Relaxed structures from a DFT study of the 180° domain wall on (10-10) in wurtzite Al0.667Sc0.333N

They can include metastable forms and reference structures, such as a clean host or a free molecule. Learned potentials proposed many of the starting structures, and made any amorphous part.

The alloy with the wall at one place (Al72N108Sc36), relaxed in r2SCAN+rVV10:
216
Lattice="9.9716 0 0 0 9.793 0 -0.0536 1.5874 25.454" pbc="T T T"
N 7.735 2.508 0.936
N 2.692 2.569 0.901
N 2.497 8.709 0.906
N 7.79 8.817 0.851
Sc 9.907 8.812 0.926
Al 4.598 2.425 0.983
Al 9.66 2.443 0.971
N 7.817 5.509 0.974
Al 9.719 5.571 1.037
Al 4.499 8.824 0.995
N 2.686 5.633 1.141
Al 4.577 5.607 1.06
N 4.971 0.716 1.778
Sc 7.155 0.712 1.769
Sc 2.26 0.78 1.843
N 0.163 0.852 1.829
N 0.247 3.991 1.909
Al 2.127 4.044 1.903
N 5.235 3.995 1.917
Al 7.152 4.021 1.873
N 5.077 7.241 1.913
Sc 7.206 7.205 1.923
Al 2.135 7.167 2.015
N 0.231 7.069 2.071
N 2.747 4.127 3.664
N 7.733 4.13 3.685
Al 9.632 4.051 3.747
Sc 4.725 0.637 3.835
Sc 9.685 0.667 3.826
Al 4.623 4.066 3.755
N 2.706 7.215 3.84
Al 4.61 7.152 3.781
N 2.603 0.564 3.853
N 7.525 0.587 3.863
Al 9.648 7.13 3.89
N 7.777 7.173 3.927
N 5.287 8.641 4.645
Sc 2.304 2.409 4.736
N 0.184 2.484 4.656
Sc 7.143 2.451 4.742
Al 2.147 5.586 4.684
N 5.242 5.594 4.702
Al 7.15 5.609 4.737
N 4.956 2.505 4.803
N 0.243 5.558 4.785
N 0.223 8.678 4.838
Al 7.161 8.717 4.752
Al 2.113 8.78 4.754
N 2.801 5.421 6.444
N 2.692 8.922 6.528
Al 4.685 5.502 6.556
N 7.687 5.54 6.583
Al 9.597 5.598 6.616
N 7.64 8.65 6.592
Al 9.575 8.703 6.637
Sc 4.771 8.793 6.6
Al 4.566 2.405 6.676
Sc 9.829 2.414 6.686
N 7.786 2.522 6.658
N 2.573 2.302 6.819
N 5.248 0.833 7.416
Al 2.079 0.582 7.54
Sc 7.318 0.728 7.497
Al 2.171 4.027 7.532
N 5.237 3.963 7.531
Al 7.132 7.076 7.547
Sc 2.217 7.16 7.487
N 0.111 0.493 7.586
Al 7.133 4.005 7.56
N 5.202 7.015 7.62
N 0.13 7.167 7.579
N 0.289 4.186 7.663
N 2.853 4.051 9.242
N 2.636 10.295 9.329
Sc 4.73 0.656 9.398
Al 9.618 0.673 9.433
Al 4.71 4.025 9.367
N 7.661 3.974 9.399
Al 9.573 4.027 9.416
N 7.715 7.044 9.353
Al 9.597 7.142 9.419
N 2.784 7.323 9.432
N 7.694 0.822 9.511
Al 4.681 7.171 9.451
Sc 2.23 2.339 10.171
N 0.149 2.355 10.177
Al 7.113 2.409 10.35
N 5.192 2.455 10.335
Al 7.121 5.534 10.328
Al 2.095 8.806 10.328
N 0.136 5.58 10.412
Sc 2.225 5.617 10.37
N 5.193 5.585 10.359
N 5.249 8.711 10.402
N 0.108 8.812 10.394
Sc 7.311 8.812 10.407
N 2.766 2.382 12.133
Al 4.682 2.387 12.148
N 7.709 5.462 12.13
N 2.718 8.736 12.109
Sc 9.638 2.326 12.225
N 7.555 2.354 12.208
Al 4.675 5.626 12.203
Al 9.598 5.587 12.25
Al 4.633 8.792 12.182
N 2.793 5.703 12.326
Al 9.66 8.868 12.322
N 7.776 9.009 12.409
N 5.208 3.985 13.005
Al 7.125 3.957 13.108
Al 2.113 7.247 13.106
N 5.187 7.232 13.096
N 5.109 10.515 13.108
N 0.161 7.213 13.187
Sc 7.252 7.182 13.189
Sc 2.329 10.476 13.163
Al 7.079 10.581 13.168
Sc 2.21 3.996 13.25
N 0.117 4.069 13.282
N 0.264 10.404 13.255
N 2.719 7.304 14.864
Al 4.611 7.289 14.882
N 7.746 10.706 14.949
Sc 4.82 3.886 15.031
N 7.572 3.982 15.033
Al 4.661 10.531 15.025
Al 9.563 4.007 15.119
Al 9.685 7.188 15.117
Al 9.635 10.552 15.058
N 2.784 3.84 15.208
N 7.81 7.067 15.152
N 2.791 10.673 15.164
N 5.091 8.871 15.749
N 5.108 5.754 15.84
Sc 7.262 8.9 15.895
N 0.183 2.361 15.982
Al 7.166 2.356 15.987
N 0.24 5.584 15.999
Sc 2.365 5.624 16.016
Al 7.075 5.587 15.959
N 0.09 8.908 16.031
Sc 2.27 8.926 15.998
N 5.274 2.156 16.076
Al 2.137 2.355 16.075
N 7.145 5.48 17.817
Al 0.258 2.348 17.914
N 7.228 2.446 17.884
Sc 5.048 5.543 17.913
Al 0.337 5.588 17.894
N 7.071 8.892 17.896
Sc 4.982 8.954 17.858
N 2.174 2.345 17.99
Al 5.299 2.32 17.973
Al 0.336 8.898 17.963
N 2.311 5.581 18.132
N 2.32 8.897 18.114
N 9.662 3.993 18.675
N 9.791 7.232 18.698
Al 7.763 4.002 18.751
Sc 7.693 7.193 18.794
N 4.657 3.788 18.93
Al 2.78 3.886 18.932
N 4.643 7.25 18.887
Sc 7.714 10.52 18.886
N 9.813 10.509 18.888
Al 2.747 7.234 18.989
Al 2.749 10.598 18.958
N 4.668 10.668 18.989
N 7.218 4.085 20.601
Sc 0.204 3.933 20.716
Al 5.268 3.926 20.714
N 2.284 3.902 20.766
Sc 0.193 7.249 20.771
N 2.318 7.236 20.84
Sc 5.208 7.264 20.812
N 7.096 10.405 20.839
Al 0.319 10.542 20.785
Al 5.219 10.55 20.796
N 2.222 10.575 20.788
N 7.364 7.246 20.903
N 4.65 5.449 21.596
Al 2.777 5.521 21.646
N 9.672 2.249 21.748
Al 2.837 2.351 21.737
Al 7.76 5.564 21.692
Al 2.749 8.949 21.657
Al 7.787 8.917 21.728
N 4.604 9.028 21.66
N 9.691 9.007 21.712
N 4.81 2.36 21.791
Sc 7.59 2.355 21.779
N 9.649 5.569 21.838
Al 0.303 2.346 23.549
N 2.239 5.441 23.466
N 7.228 5.408 23.488
Al 0.319 8.944 23.498
N 2.212 9.01 23.457
N 7.266 8.984 23.533
N 2.2 2.349 23.568
Al 0.333 5.511 23.588
Sc 5.15 5.51 23.595
Sc 5.171 8.941 23.637
Al 5.252 2.322 23.72
N 7.139 2.329 23.823
N 9.746 10.517 24.327
Sc 7.786 7.186 24.412
Al 2.681 10.528 24.444
Al 2.742 3.931 24.467
Al 7.788 3.949 24.511
N 9.729 3.943 24.494
N 0.021 7.24 24.518
Sc 2.499 7.238 24.533
Al 7.839 10.507 24.451
N 4.64 3.833 24.582
N 4.699 7.219 24.648
N 4.569 10.616 24.602
